Relaxed structures from a DFT study of these cases:
- an In vacancy with added H near the interface of amorphous HfO2 on amorphous In2O3
- an In vacancy near the interface of amorphous HfO2 on amorphous In2O3

They can include metastable forms and reference structures, such as a clean host or a free molecule. Learned potentials proposed many of the starting structures, and made any amorphous part.

A periodic cell (Hf40In51O158, charge +1, net moment 2 μB), relaxed in r2SCAN:
249
Lattice="11 0 0 0 11 0 0 0 26.2338" pbc="T T T"
O 7.781 3.721 0.018
O 9.549 7.127 0.217
Hf 7.707 8.14 0.223
O 5.83 9.405 0.294
O 0.044 4.578 0.439
Hf 5.795 5.361 0.379
In 1.897 5.654 0.414
O 4.059 6.306 0.48
In 9.816 0.244 0.65
O 1.045 0.87 0.567
O 7.724 0.929 0.784
O 2.759 3.67 1
O 2.723 9.725 1.046
In 4.131 8.244 1.189
In 5.755 0.293 1.451
In 0.793 2.929 1.458
O 3.818 1.261 1.628
O 6.79 7 1.679
O 8.662 9.312 1.682
In 10.779 8.242 1.814
O 9.915 1.983 1.929
O 1.622 7.192 1.916
In 7.935 2.823 2.139
O 5.701 4.483 2.167
In 2.137 0.143 2.441
O 6.129 1.939 2.766
In 4.223 3.022 2.766
O 1.124 4.724 2.982
O 0.242 10.1 2.967
O 8.427 4.652 3.062
O 4.328 7.531 3.162
O 1.433 1.937 3.299
In 7.445 8.995 3.314
O 5.692 10.127 3.267
In 6.684 5.782 3.479
In 2.538 6.344 3.584
O 10.152 7.401 3.727
In 10.287 5.255 3.776
In 10.343 1.406 3.914
O 8.284 1.91 4.245
O 3.607 4.497 4.214
O 2.71 10.458 4.469
In 6.363 0.833 4.644
O 7.231 7.424 4.597
O 4.309 1.952 4.749
In 1.679 3.537 4.745
O 10.504 3.329 4.793
In 4.273 8.907 4.784
In 0.866 9.403 4.872
O 7.896 10.243 4.95
O 2.267 7.856 5.067
O 6.659 4.822 5.459
O 10.863 0.374 5.603
In 9.107 7.47 5.61
In 8.43 3.452 5.697
O 1.286 5.418 5.691
In 5.061 3.52 5.869
O 9.409 5.46 5.861
O 5.049 10.588 6.049
In 3.136 0.722 6.135
O 4.64 7.39 6.189
O 10.544 8.82 6.434
O 6.641 2.075 6.456
O 1.943 2.461 6.518
In 9.156 10.444 6.471
In 2.866 6.356 6.735
In 6.307 6.465 6.951
O 4.326 4.753 7.29
In 10.925 5 7.303
O 7.889 7.938 7.264
O 9.768 3.146 7.442
In 0.333 1.522 7.533
O 1.673 10.759 7.643
In 5.755 0.402 7.848
O 4.038 1.603 8.025
O 9.617 0.427 8.152
O 2.277 7.686 8.246
O 1.831 4.965 8.287
O 7.699 5.262 8.472
O 10.723 6.836 8.455
In 0.61 8.971 8.453
In 3.144 3.42 8.573
O 5.571 6.95 8.893
In 8.737 7.177 8.999
O 4.447 10.118 9.022
In 8.774 3.508 9.278
In 3.983 8.162 9.3
O 6.935 1.009 9.399
O 1.464 2.087 9.377
In 2.771 0.318 9.525
O 9.785 9.132 9.675
O 10.521 4.501 9.832
O 6.967 9.268 9.803
In 1.185 6.005 9.945
In 8.786 0.114 10.038
In 6.168 5.314 9.998
O 4.502 3.915 10.164
O 1.709 9.649 10.284
O 9.488 1.972 10.716
O 7.239 3.602 10.726
O 6.168 9.258 10.713
In 5.608 2.096 10.761
O 3.093 7.045 10.904
O 8.217 7.062 10.99
In 0.393 2.967 11.054
O 3.75 1.233 11.186
O 1.779 4.6 11.537
O 0.411 7.076 11.572
In 9.738 8.372 11.716
O 5.745 5.89 11.915
In 3.751 5.274 11.993
In 1.961 8.518 11.996
O 8.761 10.285 12.015
O 6.741 1.296 12.307
In 8.212 2.865 12.454
O 0.971 1.746 12.778
O 10.111 3.809 12.778
In 3.039 2.124 12.927
In 7.221 6.953 12.879
In 10.989 5.612 13.06
O 4.428 3.596 13.163
O 0.221 9.227 13.195
O 6.015 8.701 13.274
In 6.989 10.499 13.274
O 9.314 7.141 13.492
O 3.211 9.013 13.538
In 10.137 10.946 13.56
O 9.178 1.718 13.989
O 3.857 6.09 14.105
O 7.13 3.634 14.204
O 1.367 4.174 14.266
O 3.619 0.985 14.553
Hf 0.089 2.709 14.578
O 6.393 6.325 14.707
O 8.781 9.584 14.679
In 2.189 10.44 14.725
Hf 5.314 4.426 14.828
O 0.644 6.595 14.776
Hf 4.6 8.082 14.769
O 0.446 0.6 15.122
O 6.814 0.481 15.158
Hf 10.331 8.129 15.202
Hf 2.323 5.592 15.498
Hf 7.874 2.334 15.632
O 9.632 3.732 15.631
O 1.139 8.934 15.688
O 3.503 3.948 15.901
O 6.206 8.616 15.948
O 3.812 9.801 16.063
Hf 4.852 0.678 16.212
O 5.839 2.69 16.277
O 9.092 6.639 16.272
O 3.331 7.254 16.296
Hf 8.016 10.185 16.543
O 9.089 0.933 16.567
O 0.861 2.518 16.562
Hf 7.052 6.951 16.617
O 5.644 5.398 16.781
O 9.982 9.45 16.922
Hf 9.346 4.821 17.279
Hf 2.243 8.622 17.34
Hf 0.047 0.852 17.394
O 1.676 5.142 17.359
O 8.01 3.311 17.484
O 6.199 10.846 17.52
O 3.589 1.238 17.616
Hf 2.514 3.215 17.645
O 7.83 8.47 17.832
O 1.443 10.483 17.891
Hf 6.199 4.026 18.045
O 0.616 7.564 18.069
O 7.616 5.671 18.297
O 4.344 3.49 18.557
O 10.561 4.526 18.771
Hf 9.908 8.688 18.846
O 8.432 10.5 18.814
O 1.45 1.764 18.934
O 10.038 1.64 19.04
O 3.138 9.135 19.142
Hf 6.534 9.754 19.151
Hf 1.165 5.909 19.338
O 5.804 7.89 19.292
Hf 2.872 0.23 19.374
O 3.095 6.365 19.532
O 2.085 3.978 19.629
O 9.005 7.276 19.919
O 4.912 10.758 19.948
Hf 0.192 3.007 20.132
O 6.074 4.519 20.112
Hf 7.104 6.462 20.242
O 10.451 9.994 20.262
Hf 8.914 0.67 20.444
Hf 3.991 7.766 20.449
Hf 4.05 3.716 20.532
O 7.165 1.855 20.605
O 0.443 7.513 20.578
O 3.627 1.756 20.794
O 7.163 10.289 21.074
O 0.244 4.977 21.167
O 1.883 10.827 21.198
O 8.403 5.177 21.271
O 9.548 2.548 21.362
O 5.439 6.774 21.467
Hf 5.597 0.827 21.564
Hf 0.815 9.165 21.706
Hf 7.415 3.545 21.846
Hf 9.868 6.579 21.826
O 1.06 2.536 21.99
O 3.165 4.773 21.979
O 7.772 7.625 22.021
O 2.749 8.161 21.98
O 5.336 2.894 22.17
O 9.295 0.186 22.403
O 9.989 8.576 22.62
O 4.224 10.966 22.743
Hf 2.446 1.129 22.823
Hf 8.036 9.606 22.901
Hf 1.285 4.496 22.997
O 0.682 6.537 23.13
O 6.413 4.866 23.156
Hf 10.194 1.856 23.315
Hf 6.397 6.884 23.369
O 6.751 0.393 23.535
O 8.164 2.836 23.541
Hf 4.411 4.443 23.625
O 6.137 8.909 23.632
O 0.79 0.673 23.846
O 2.98 2.866 23.821
O 1.146 9.115 23.783
O 9.273 6.303 23.887
O 4.481 6.506 23.866
Hf 2.591 7.378 23.931
O 10.732 3.728 24.015
O 2.477 5.267 24.499
Hf 5.011 10.353 24.541
Hf 10.469 7.913 24.65
O 8.574 9.036 24.799
O 3.135 0.483 24.862
O 3.509 8.937 24.93
O 9.328 1.198 25.061
Hf 7.405 1.844 25.141
In 9.428 4.846 25.413
O 6.865 6.598 25.375
O 5.05 3.857 25.473
O 1.275 7.392 25.546
Hf 1.728 10.178 25.518
O 5.495 1.105 25.65
In 3.581 2.256 25.898
O 10.85 9.515 26.213

A periodic cell (Hf40In51O158, net moment 1 μB), relaxed in r2SCAN:
249
Lattice="11 0 0 0 11 0 0 0 26.2338" pbc="T T T"
O 9.537 7.116 0.209
Hf 7.706 8.178 0.194
O 5.886 9.477 0.219
O 0.066 4.569 0.416
Hf 5.624 5.477 0.356
In 1.869 5.71 0.455
In 9.874 0.257 0.618
O 1.088 0.807 0.593
O 3.958 6.473 0.573
O 7.756 0.899 0.763
O 2.752 3.695 1.012
O 2.854 9.644 1.126
In 5.759 0.361 1.397
In 0.798 2.93 1.493
In 4.43 8.319 1.499
O 3.795 1.267 1.612
O 6.544 7.192 1.661
O 8.686 9.264 1.677
O 9.926 1.979 1.914
In 10.714 8.24 1.862
O 1.515 7.181 1.996
In 7.948 2.866 2.106
O 5.621 4.573 2.119
In 2.151 0.098 2.479
O 6.103 2.007 2.699
In 4.187 3.058 2.733
O 8.373 4.771 2.926
O 1.064 4.704 2.991
O 0.206 10.098 3
O 5.652 10.098 3.119
O 1.415 1.893 3.311
In 7.468 9.088 3.329
O 4.324 7.463 3.437
In 6.598 5.852 3.453
In 2.453 6.33 3.63
In 10.218 5.207 3.796
O 10.179 7.389 3.81
In 10.279 1.336 3.914
O 8.23 1.977 4.151
O 3.518 4.487 4.222
O 7.219 7.483 4.528
O 2.634 10.382 4.513
In 6.326 0.846 4.585
O 4.274 1.944 4.676
In 1.599 3.516 4.746
O 10.456 3.262 4.757
In 0.757 9.359 4.923
O 7.973 10.386 4.861
In 4.191 8.864 5.029
O 2.188 7.803 5.168
O 6.508 4.828 5.358
O 10.81 0.338 5.641
In 9.05 7.374 5.618
In 8.305 3.415 5.698
In 4.956 3.503 5.849
O 9.316 5.331 5.835
O 1.112 5.365 5.752
O 5.009 10.617 5.997
In 3.149 0.738 6.105
O 6.585 2.106 6.365
O 1.959 2.481 6.509
O 10.451 8.759 6.536
In 9.104 10.45 6.577
O 4.448 7.562 6.724
In 2.622 6.379 6.81
In 6.12 6.194 7.093
O 4.229 4.828 7.229
O 7.788 7.452 7.185
O 9.644 2.92 7.389
In 10.741 4.836 7.38
In 0.375 1.536 7.527
O 1.828 10.833 7.624
O 7.343 10.054 7.7
In 5.809 0.48 7.88
O 4.085 1.706 8.003
O 10.043 0.142 8.342
O 1.741 4.978 8.319
O 7.258 4.776 8.353
O 2.04 7.744 8.396
In 0.595 9.334 8.548
In 3.152 3.495 8.619
O 10.359 6.463 8.72
In 4.103 8.196 9.015
O 5.791 7.045 9.062
In 8.44 7.608 9.065
O 7.479 9.635 9.1
O 4.52 10.186 9.085
In 8.44 3.227 9.176
O 7.034 1.466 9.333
O 1.503 2.162 9.378
In 2.88 0.417 9.547
O 10.29 4.346 9.611
O 9.968 8.952 9.796
In 1.238 6.21 9.894
In 8.728 0.097 10.029
In 6.271 5.379 10.149
O 4.479 4.046 10.199
O 1.676 9.908 10.379
O 9.485 1.947 10.738
In 5.63 2.249 10.846
O 3.167 7.12 10.806
O 7.259 3.707 10.931
In 0.346 2.991 11.003
O 8.158 7.082 11.027
O 3.792 1.347 11.212
O 1.69 4.678 11.464
O 0.514 7.12 11.629
In 9.785 8.324 11.781
In 3.72 5.325 11.946
In 2.06 8.604 11.919
O 8.791 10.255 12.004
O 5.736 5.86 12.073
O 6.792 1.291 12.29
In 8.271 2.871 12.494
O 0.957 1.757 12.763
O 10.164 3.826 12.764
In 7.223 7.008 12.909
In 3.015 2.156 12.962
In 0.109 5.601 13.045
O 4.41 3.625 13.142
O 6.003 8.741 13.232
O 0.27 9.236 13.243
In 7.019 10.506 13.253
O 9.344 7.119 13.508
O 3.234 9.022 13.538
In 10.178 10.965 13.508
O 9.213 1.723 14.01
O 3.839 6.116 14.096
O 7.142 3.651 14.241
O 1.436 4.155 14.245
O 3.616 0.991 14.565
Hf 0.117 2.714 14.577
O 6.367 6.387 14.725
O 8.807 9.594 14.664
In 2.196 10.427 14.723
Hf 5.326 4.471 14.782
O 0.645 6.559 14.821
Hf 4.629 8.101 14.762
O 0.464 0.606 15.122
O 6.836 0.487 15.152
Hf 10.361 8.14 15.189
Hf 2.353 5.604 15.512
Hf 7.888 2.331 15.648
O 9.663 3.739 15.632
O 1.171 8.916 15.706
O 3.54 3.962 15.899
O 6.259 8.648 15.931
O 3.836 9.799 16.063
Hf 4.875 0.689 16.208
O 5.863 2.667 16.309
O 9.086 6.642 16.272
O 3.377 7.254 16.313
Hf 8.032 10.177 16.527
O 9.11 0.928 16.573
O 0.894 2.529 16.556
Hf 7.066 6.961 16.63
O 5.678 5.386 16.769
O 9.991 9.422 16.911
Hf 9.367 4.83 17.276
Hf 2.279 8.621 17.35
Hf 0.076 0.862 17.384
O 1.717 5.15 17.376
O 8.042 3.315 17.492
O 6.218 10.849 17.519
O 3.613 1.241 17.62
Hf 2.544 3.222 17.646
O 7.838 8.472 17.848
O 1.463 10.484 17.889
Hf 6.219 4.02 18.039
O 0.647 7.571 18.095
O 7.632 5.671 18.303
O 4.363 3.503 18.561
O 10.587 4.538 18.769
Hf 9.926 8.693 18.846
O 8.457 10.498 18.806
O 1.474 1.772 18.927
O 10.067 1.641 19.032
Hf 6.554 9.755 19.144
O 3.155 9.13 19.159
O 5.821 7.888 19.305
Hf 2.894 0.233 19.376
Hf 1.188 5.917 19.356
O 2.106 3.982 19.637
O 3.125 6.36 19.558
O 9.04 7.266 19.914
O 4.927 10.75 19.949
Hf 0.216 3.014 20.129
O 6.093 4.522 20.115
Hf 7.126 6.463 20.244
O 10.472 9.991 20.264
Hf 8.931 0.675 20.428
Hf 4.064 3.722 20.536
Hf 4.018 7.766 20.472
O 7.176 1.853 20.589
O 0.477 7.513 20.612
O 3.651 1.761 20.776
O 7.18 10.286 21.06
O 0.266 4.987 21.175
O 1.906 10.827 21.197
O 9.562 2.558 21.338
O 8.418 5.183 21.281
O 5.464 6.766 21.495
Hf 5.608 0.825 21.562
Hf 0.839 9.172 21.727
Hf 7.43 3.539 21.832
Hf 9.886 6.586 21.836
O 1.083 2.55 21.983
O 3.182 4.778 21.995
O 7.796 7.634 22.006
O 2.774 8.145 22.002
O 5.348 2.892 22.169
O 9.301 0.192 22.381
O 10.007 8.587 22.63
O 4.233 10.981 22.742
Hf 2.445 1.116 22.839
Hf 8.042 9.616 22.887
Hf 1.295 4.501 23.016
O 6.438 4.843 23.17
O 0.669 6.533 23.179
Hf 10.207 1.861 23.293
Hf 6.465 6.858 23.385
O 6.766 0.364 23.512
O 8.17 2.801 23.509
Hf 4.432 4.429 23.626
O 6.161 8.882 23.63
O 0.781 0.677 23.802
O 2.986 2.858 23.835
O 1.169 9.114 23.796
O 9.239 6.325 23.881
O 4.544 6.477 23.943
O 10.723 3.74 24
Hf 2.635 7.372 23.953
O 2.487 5.277 24.516
Hf 5.033 10.347 24.537
Hf 10.488 7.928 24.654
O 8.592 9.055 24.797
O 3.122 0.447 24.887
O 3.549 8.942 24.875
O 9.361 1.18 25.034
Hf 7.443 1.837 25.137
In 9.427 4.867 25.423
O 6.897 6.576 25.412
O 4.993 3.91 25.506
O 5.497 1.159 25.603
O 1.319 7.454 25.569
Hf 1.819 10.059 25.611
In 3.548 2.248 25.9
O 7.85 3.647 26.211
O 10.877 9.492 26.229

A periodic cell (Hf40In51O158, charge -1), relaxed in r2SCAN:
249
Lattice="11 0 0 0 11 0 0 0 26.2338" pbc="T T T"
Hf 5.848 5.324 0.287
O 9.511 7.092 0.26
Hf 7.644 8.101 0.287
O 5.794 9.377 0.314
O 0.954 0.809 0.516
O 4.083 6.218 0.539
In 1.945 5.601 0.581
In 9.691 0.165 0.743
O 2.626 3.588 0.845
O 10.831 4.628 0.821
O 7.596 1.021 0.887
O 2.716 9.818 1.024
In 3.987 8.201 1.199
In 0.714 2.756 1.288
In 5.68 0.287 1.54
O 3.789 1.334 1.642
O 6.708 6.85 1.588
O 8.612 9.361 1.666
In 10.917 8.242 1.795
O 9.82 1.948 1.945
O 5.916 4.227 1.925
O 1.827 7.294 1.934
In 7.782 2.857 2.211
In 2.093 0.164 2.462
In 4.252 3.14 2.737
O 1.476 4.823 2.911
O 6 1.897 3.02
In 10.335 5.104 3.01
O 0.234 10.046 2.958
O 1.279 1.958 3.189
O 8.304 4.679 3.153
O 4.356 7.744 3.21
O 5.789 10.173 3.342
In 7.58 9.137 3.45
In 6.338 5.817 3.477
O 10.275 7.143 3.505
In 2.632 6.486 3.761
O 4.311 4.98 3.934
In 10.295 1.491 4.01
O 8.309 2.043 4.266
O 7.398 7.385 4.405
O 2.659 10.656 4.473
In 1.704 3.553 4.615
O 10.523 3.603 4.597
O 3.615 2.542 4.745
In 6.564 0.841 4.76
In 4.264 9.176 4.804
In 0.793 9.582 4.981
O 8.06 10.329 5.083
O 2.264 8.089 5.155
In 9.257 7.202 5.384
O 6.677 4.974 5.489
O 10.924 0.431 5.626
In 8.43 3.693 5.624
O 1.732 5.46 5.594
In 4.972 3.721 5.895
O 4.956 10.962 5.962
In 2.994 0.966 6.145
O 4.672 7.718 6.241
O 6.579 2.33 6.321
O 9.511 5.446 6.338
O 10.437 8.71 6.337
O 1.463 2.753 6.594
In 2.885 6.739 6.895
In 0.238 4.57 7.044
In 6.169 6.496 6.983
In 8.718 9.807 7.005
O 7.963 7.725 7.105
O 4.39 5.113 7.303
O 9.609 3.002 7.47
In 0.114 1.434 7.557
O 4.064 2.171 7.57
O 1.778 10.983 7.698
In 5.759 0.899 7.806
O 7.154 10.332 8.245
O 1.864 5.095 8.286
O 1.725 7.733 8.319
O 9.878 10.981 8.433
O 7.407 5.163 8.465
In 0.541 9.391 8.563
In 3.179 3.634 8.679
In 8.757 6.789 8.811
O 5.601 7.224 8.933
O 4.459 10.695 9.034
O 10.462 5.531 9.08
In 8.334 3.358 9.203
O 9.813 8.5 9.344
O 6.813 1.835 9.375
O 1.45 2.248 9.406
In 5.732 9.149 9.443
In 2.69 0.485 9.732
In 1.437 6.332 9.891
In 8.265 0.244 10.034
O 10.003 4.538 10.062
O 4.437 4.208 10.248
In 6.165 5.627 10.164
O 1.454 9.978 10.468
O 9.361 2.039 10.671
O 7.997 6.997 10.844
O 6.844 9.916 10.941
O 7.182 3.925 11.017
In 5.51 2.484 11.106
In 0.299 2.945 11.05
O 3.04 7.101 11.051
O 3.632 1.544 11.312
In 9.553 8.355 11.44
O 1.582 4.702 11.485
O 0.331 7.242 11.458
O 9.12 10.35 11.865
In 1.955 8.623 11.971
In 3.646 5.362 12.051
O 5.605 6.063 12.067
O 6.83 1.4 12.303
In 8.274 2.946 12.485
O 0.835 1.65 12.769
O 10.178 3.821 12.844
In 10.98 5.686 12.831
In 7.209 7.006 12.895
In 7.021 10.466 13.003
In 2.879 2.286 13.143
O 4.486 3.606 13.115
O 9.314 7.183 13.334
In 10.3 0.012 13.399
O 6.017 8.701 13.388
O 0.379 9.236 13.393
O 3.241 8.994 13.557
O 9.194 1.703 14.006
O 1.589 3.916 14.214
O 3.848 6.043 14.172
O 7.141 3.646 14.27
O 3.538 0.964 14.599
Hf 0.073 2.685 14.614
O 8.808 9.559 14.6
O 6.413 6.306 14.734
O 0.623 6.45 14.666
In 2.146 10.345 14.744
Hf 5.333 4.441 14.834
Hf 4.611 8.072 14.781
O 6.801 0.423 15.086
Hf 10.369 8.149 15.073
O 0.442 0.577 15.174
Hf 2.301 5.544 15.493
Hf 7.853 2.251 15.609
O 9.661 3.714 15.643
O 1.165 8.795 15.763
O 3.53 3.928 15.944
O 6.212 8.571 16.012
O 3.811 9.743 16.087
Hf 4.851 0.632 16.181
O 9.093 6.592 16.237
O 5.831 2.62 16.296
O 3.321 7.17 16.343
Hf 8.008 10.115 16.437
O 9.065 0.877 16.581
O 0.84 2.494 16.614
Hf 7.074 6.901 16.62
O 5.663 5.349 16.801
O 9.971 9.395 16.866
Hf 9.358 4.79 17.273
Hf 0.034 0.796 17.385
O 1.635 5.095 17.355
Hf 2.262 8.536 17.394
O 8.018 3.276 17.462
O 6.221 10.82 17.491
O 3.584 1.186 17.617
Hf 2.516 3.174 17.646
O 7.849 8.432 17.845
O 1.426 10.422 17.915
Hf 6.209 3.961 18.042
O 0.608 7.525 18.146
O 7.628 5.628 18.31
O 4.351 3.426 18.578
O 10.544 4.481 18.805
Hf 9.867 8.665 18.805
O 8.452 10.455 18.835
O 1.453 1.716 18.963
O 10.037 1.589 19.067
Hf 6.547 9.741 19.124
O 3.159 9.108 19.189
O 5.817 7.88 19.343
Hf 2.873 0.197 19.368
Hf 1.146 5.861 19.365
O 3.078 6.353 19.52
O 2.084 3.94 19.636
O 9.039 7.224 19.924
O 4.934 10.772 19.931
Hf 0.187 2.957 20.147
O 6.091 4.463 20.113
Hf 7.121 6.422 20.23
O 10.441 9.913 20.286
Hf 8.924 0.609 20.468
Hf 4.049 3.662 20.54
Hf 3.986 7.72 20.482
O 7.178 1.804 20.624
O 0.484 7.427 20.662
O 3.589 1.716 20.833
O 7.163 10.246 21.085
O 0.23 4.903 21.21
O 1.871 10.766 21.215
O 8.404 5.138 21.286
O 9.549 2.498 21.4
O 5.43 6.681 21.46
Hf 5.605 0.772 21.585
Hf 0.807 9.102 21.732
Hf 7.419 3.499 21.849
Hf 9.883 6.527 21.843
O 1.019 2.482 22.035
O 3.142 4.727 21.975
O 7.77 7.588 22.025
O 2.764 8.105 22.035
O 5.339 2.848 22.166
O 9.295 0.136 22.443
O 9.985 8.523 22.653
O 4.219 10.904 22.747
Hf 2.441 1.071 22.806
Hf 8.018 9.565 22.927
Hf 1.287 4.425 23.044
O 6.413 4.82 23.16
O 0.7 6.458 23.153
Hf 6.381 6.846 23.345
Hf 10.163 1.805 23.365
O 8.163 2.767 23.545
O 6.731 0.341 23.553
Hf 4.404 4.4 23.607
O 6.1 8.864 23.616
O 2.97 2.818 23.787
O 1.126 9.021 23.837
O 0.774 0.601 23.859
O 9.305 6.24 23.898
O 4.474 6.456 23.895
Hf 2.556 7.294 23.985
O 10.78 3.648 24.195
O 2.487 5.197 24.529
Hf 4.991 10.283 24.576
Hf 10.434 7.866 24.691
O 3.122 0.444 24.835
O 8.53 8.972 24.822
O 3.463 8.867 24.992
O 9.258 1.119 25.121
Hf 7.362 1.843 25.177
O 6.919 6.579 25.311
O 5.071 3.764 25.41
In 9.418 4.857 25.47
Hf 1.677 10.195 25.498
O 1.198 7.22 25.608
O 5.471 1.034 25.665
In 3.612 2.214 25.857
O 7.79 3.722 26.178
O 10.824 9.471 26.218

A periodic cell (Hf40In51O158, charge -3), relaxed in r2SCAN:
249
Lattice="11 0 0 0 11 0 0 0 26.2338" pbc="T T T"
O 10.877 9.52 0.013
O 9.519 7.153 0.215
Hf 7.699 8.213 0.197
O 5.889 9.507 0.157
O 0.04 4.632 0.407
Hf 5.56 5.553 0.353
In 9.857 0.284 0.609
O 1.077 0.852 0.566
In 1.833 5.789 0.611
O 3.913 6.56 0.605
O 7.744 0.867 0.709
O 2.73 3.741 0.999
O 2.859 9.692 1.116
In 5.741 0.368 1.355
In 0.773 2.983 1.464
O 3.787 1.314 1.587
In 4.437 8.38 1.604
O 6.511 7.258 1.67
O 8.683 9.32 1.659
O 9.895 2.038 1.859
In 10.715 8.34 1.934
In 7.931 2.988 2.07
O 5.624 4.624 2.101
O 1.527 7.302 2.123
In 2.14 0.171 2.455
O 6.119 2.026 2.596
In 4.182 3.118 2.701
O 1.042 4.808 2.924
O 8.299 4.894 2.909
O 5.556 9.956 2.964
O 0.219 10.187 3.039
O 1.384 1.978 3.272
In 7.475 9.135 3.317
In 6.487 5.965 3.493
O 4.337 7.419 3.509
In 10.172 5.329 3.707
In 2.381 6.435 3.839
O 10.042 7.446 3.771
In 10.258 1.437 3.878
O 8.24 2.146 4.069
O 3.523 4.544 4.175
In 6.375 1.03 4.518
O 2.697 10.531 4.45
O 4.332 2.058 4.59
O 7.207 7.581 4.575
O 10.447 3.408 4.669
In 1.588 3.629 4.706
O 7.989 10.556 4.705
In 4.293 9.005 4.975
In 0.838 9.601 5.042
O 2.276 8.043 5.286
O 6.513 4.937 5.386
O 10.711 0.454 5.617
In 8.374 3.553 5.659
O 1.332 5.55 5.687
In 9.01 7.45 5.7
In 4.879 3.631 5.849
O 9.385 5.441 5.848
O 5.134 10.799 5.841
In 3.209 0.845 6.078
O 6.701 2.319 6.248
O 1.862 2.502 6.403
O 10.377 8.887 6.425
In 8.991 10.523 6.547
O 4.718 7.854 6.683
In 2.785 6.701 6.991
In 6.117 6.247 7.128
O 4.277 5.069 7.213
O 9.682 2.988 7.333
O 7.702 7.693 7.333
In 10.87 4.872 7.371
In 0.371 1.523 7.507
O 4.253 2.192 7.513
O 1.813 10.826 7.486
In 5.941 0.917 7.695
O 7.386 10.395 7.818
O 10.069 0.105 8.318
O 1.823 5.011 8.265
O 10.604 6.696 8.354
O 7.566 5.101 8.504
O 1.994 7.846 8.513
In 0.411 9.204 8.517
In 3.175 3.553 8.645
In 5.834 8.976 8.593
O 4.548 10.598 8.64
In 8.711 6.988 9.021
O 5.61 7.01 9.083
In 8.574 3.288 9.237
O 7.024 1.735 9.272
O 1.617 2.088 9.304
In 2.788 0.229 9.502
O 10.418 4.258 9.622
O 9.601 8.921 9.673
In 1.303 6.237 9.838
In 8.496 10.921 9.828
O 4.524 4.098 10.186
In 6.325 5.515 10.287
O 6.755 9.786 10.339
O 1.435 9.931 10.383
O 9.409 1.754 10.701
In 5.63 2.336 10.8
In 0.324 2.846 10.934
O 7.3 3.766 10.956
O 8.068 6.893 11.016
O 3.818 1.28 11.08
O 2.97 6.981 11.102
O 1.681 4.56 11.415
O 0.284 7.083 11.449
In 9.633 8.333 11.695
In 1.891 8.565 11.88
In 3.687 5.276 11.989
O 8.697 10.172 12.147
O 5.723 5.749 12.248
O 6.604 1.278 12.301
In 6.553 10.249 12.325
In 8.281 2.691 12.408
O 1.026 1.748 12.73
O 10.157 3.727 12.732
In 0.204 5.471 12.833
In 3.059 2.062 12.869
In 7.254 6.894 13.003
O 4.361 3.597 13.152
O 0.182 9.184 13.225
O 5.943 8.575 13.321
O 9.353 7.071 13.45
O 3.133 9.082 13.46
In 9.888 10.767 13.743
O 9.204 1.689 14
O 7.099 3.49 14.102
O 1.435 4.112 14.236
O 4.005 6.095 14.239
O 3.597 0.923 14.517
Hf 0.113 2.651 14.518
O 0.841 6.561 14.516
In 2.054 10.41 14.649
Hf 5.402 4.433 14.75
O 6.895 6.025 14.833
Hf 4.439 8.14 14.779
O 0.387 0.562 15.092
Hf 10.398 7.889 15.056
O 8.92 9.365 15.057
O 6.876 0.532 15.312
Hf 2.377 5.523 15.481
Hf 7.859 2.34 15.588
O 9.69 3.755 15.601
O 0.997 8.919 15.763
O 3.532 3.906 15.906
O 5.991 8.378 16.001
O 3.693 9.793 16.014
Hf 4.879 0.694 16.127
O 5.824 2.745 16.259
O 3.217 7.255 16.293
O 9.297 6.653 16.384
O 9.155 1.062 16.542
O 0.924 2.48 16.513
Hf 7.107 6.944 16.624
Hf 8.079 10.338 16.657
O 5.599 5.465 16.777
Hf 9.391 4.78 17.254
O 1.674 5.127 17.348
Hf 2.262 8.676 17.321
Hf 0.054 0.805 17.42
O 10.09 9.924 17.388
O 5.983 10.594 17.43
O 7.986 3.345 17.451
O 3.656 1.262 17.605
Hf 2.531 3.176 17.603
O 7.948 8.547 17.859
O 1.592 10.536 17.879
Hf 6.171 4.074 17.996
O 0.676 7.555 18.11
O 7.624 5.682 18.293
O 4.346 3.511 18.572
O 10.58 4.505 18.786
O 8.092 10.868 18.78
O 1.477 1.762 18.949
Hf 10.028 8.599 18.874
O 10.071 1.625 19.063
Hf 6.457 9.762 19.135
O 3.189 9.1 19.165
Hf 1.194 5.885 19.337
O 5.828 7.85 19.328
Hf 2.911 0.246 19.351
O 2.088 3.972 19.631
O 3.133 6.3 19.594
O 9.036 7.2 19.938
O 4.908 10.815 19.956
Hf 0.214 3.002 20.13
O 6.079 4.537 20.114
Hf 7.118 6.454 20.237
O 10.334 9.963 20.287
Hf 8.869 0.707 20.419
Hf 4.041 3.745 20.531
Hf 3.999 7.733 20.487
O 0.459 7.549 20.592
O 7.137 1.892 20.657
O 3.619 1.788 20.812
O 7.119 10.281 21.092
O 0.266 5.009 21.179
O 1.871 10.82 21.178
O 9.546 2.573 21.339
O 8.397 5.186 21.33
O 5.451 6.755 21.527
Hf 5.593 0.844 21.586
Hf 0.813 9.186 21.749
Hf 9.869 6.59 21.838
Hf 7.394 3.563 21.867
O 1.066 2.564 21.994
O 3.161 4.797 22.003
O 7.784 7.649 22.007
O 2.745 8.13 22.014
O 5.313 2.923 22.203
O 9.264 0.209 22.39
O 9.992 8.59 22.647
O 4.208 10.976 22.736
Hf 2.439 1.128 22.82
Hf 8.028 9.624 22.87
Hf 1.284 4.516 23.03
O 6.422 4.855 23.218
O 0.643 6.542 23.198
Hf 10.197 1.866 23.273
Hf 6.463 6.872 23.391
O 6.745 0.38 23.524
O 8.169 2.816 23.518
Hf 4.406 4.452 23.638
O 6.144 8.893 23.621
O 0.769 0.659 23.761
O 2.956 2.874 23.839
O 1.149 9.103 23.815
O 9.203 6.341 23.888
O 10.709 3.744 24.004
O 4.539 6.498 23.983
Hf 2.611 7.367 23.985
O 2.474 5.292 24.519
Hf 5.018 10.35 24.543
Hf 10.466 7.937 24.681
O 8.582 9.075 24.796
O 3.103 0.469 24.875
O 3.524 8.961 24.864
O 9.368 1.193 25.018
Hf 7.434 1.824 25.127
In 9.409 4.875 25.4
O 6.88 6.605 25.429
O 4.958 3.957 25.527
O 5.468 1.196 25.582
O 1.3 7.454 25.61
Hf 1.816 10.079 25.612
In 3.522 2.279 25.891
O 7.854 3.644 26.191
